Relaxed structures: Fm-3m InTe(100) on R-3m CuGaO2(01-12)

2 cells of InTe(100) on 2 of CuGaO2(01-12), with [010] along [2-1-10]; the film is strained by −3.6% and −4.5% in the plane and +2.2% along its normal. The learned potential PET-MAD placed the film on the substrate, for up to three pairs of terminations. DFT then relaxed up to 6 Å on each side of the interface, with the rest of the substrate held and the rest of the film rigid, and the same atoms of each slab alone.

The interface (18 Cu, 18 Ga, 8 In, 36 O and 8 Te atoms), relaxed in r2SCAN+rVV10:
88
Lattice="5.92 0 0 0 5.9763 0 0 0 48" pbc="T T F"
O 2.959 1.851 7.345
O 5.919 1.851 7.345
Cu 0.001 0.082 7.915
Cu 2.961 0.082 7.915
Ga 1.479 2.864 7.932
Ga 4.439 2.864 7.932
O 0.001 4.229 8.299
O 2.961 4.229 8.299
O 1.481 2.615 9.849
O 4.441 2.615 9.849
Ga 0 3.848 10.284
Ga 2.96 3.848 10.284
Cu 1.483 0.838 10.35
Cu 4.442 0.838 10.35
O 1.481 5.037 10.823
O 4.441 5.037 10.823
O 0 3.352 12.222
O 2.96 3.352 12.222
Cu 0 1.578 12.752
Cu 2.96 1.578 12.752
Ga 1.48 4.566 12.752
Ga 4.44 4.566 12.752
O 0 5.78 13.281
O 2.96 5.78 13.281
O 1.48 4.085 14.678
O 4.44 4.085 14.678
Cu 1.48 2.311 15.208
Cu 4.44 2.311 15.208
Ga 0 5.299 15.208
Ga 2.96 5.299 15.208
O 1.48 0.537 15.737
O 4.44 0.537 15.737
O 0 4.818 17.135
O 2.96 4.818 17.135
Ga 1.48 0.056 17.664
Ga 4.44 0.056 17.664
Cu 0 3.044 17.664
Cu 2.96 3.044 17.664
O 0 1.27 18.194
O 2.96 1.27 18.194
O 1.48 5.551 19.591
O 4.44 5.551 19.591
Ga 0 0.789 20.121
Ga 2.96 0.789 20.121
Cu 1.48 3.777 20.121
Cu 4.44 3.777 20.121
O 1.48 2.003 20.65
O 4.44 2.003 20.65
O 0 0.308 22.048
O 2.96 0.308 22.048
Ga 1.48 1.522 22.577
Ga 4.44 1.522 22.577
Cu 0 4.51 22.577
Cu 2.96 4.51 22.577
O 2.964 2.731 23.093
O 5.916 2.731 23.093
O 1.481 1.07 24.513
O 4.44 1.057 24.515
Cu 1.48 5.266 24.948
Ga 2.968 2.273 25.031
Ga 5.912 2.273 25.03
Cu 4.44 5.253 24.985
O 1.479 3.497 25.448
O 4.441 3.484 25.503
O 0.017 1.889 27.02
O 2.942 1.887 27.02
Cu 2.961 0.092 27.445
Cu 5.919 0.093 27.444
Ga 1.48 3.238 27.36
Ga 4.439 3.179 27.47
O 0.008 4.295 27.879
O 2.952 4.295 27.881
In 4.439 5.802 30.02
Te 1.479 0.058 30.514
Te 4.439 2.852 30.462
In 1.479 3.061 30.866
In 1.48 0.068 33.547
In 4.439 3.011 33.845
Te 4.44 0.029 33.911
Te 1.48 3.048 33.867
Te 1.483 0.098 37.178
Te 4.443 3.086 37.178
In 4.44 0.098 37.511
In 1.48 3.086 37.511
In 1.466 0.094 40.185
In 4.426 3.082 40.185
Te 4.426 0.094 40.63
Te 1.466 3.082 40.63

The strained slab of Fm-3m InTe(100) alone (8 In and 8 Te atoms), relaxed in r2SCAN+rVV10:
16
Lattice="5.92 0 0 0 5.9763 0 0 0 23.04" pbc="T T F"
Te 1.479 0.225 6.327
Te 4.44 3.213 6.327
In 4.44 0.225 6.707
In 1.48 3.214 6.707
In 1.481 0.224 9.461
In 4.44 3.212 9.461
Te 4.44 0.224 9.803
Te 1.48 3.212 9.803
Te 1.478 0.228 13.052
Te 4.438 3.216 13.052
In 4.436 0.228 13.385
In 1.476 3.216 13.385
In 1.462 0.224 16.059
In 4.421 3.212 16.059
Te 4.421 0.224 16.504
Te 1.462 3.212 16.504
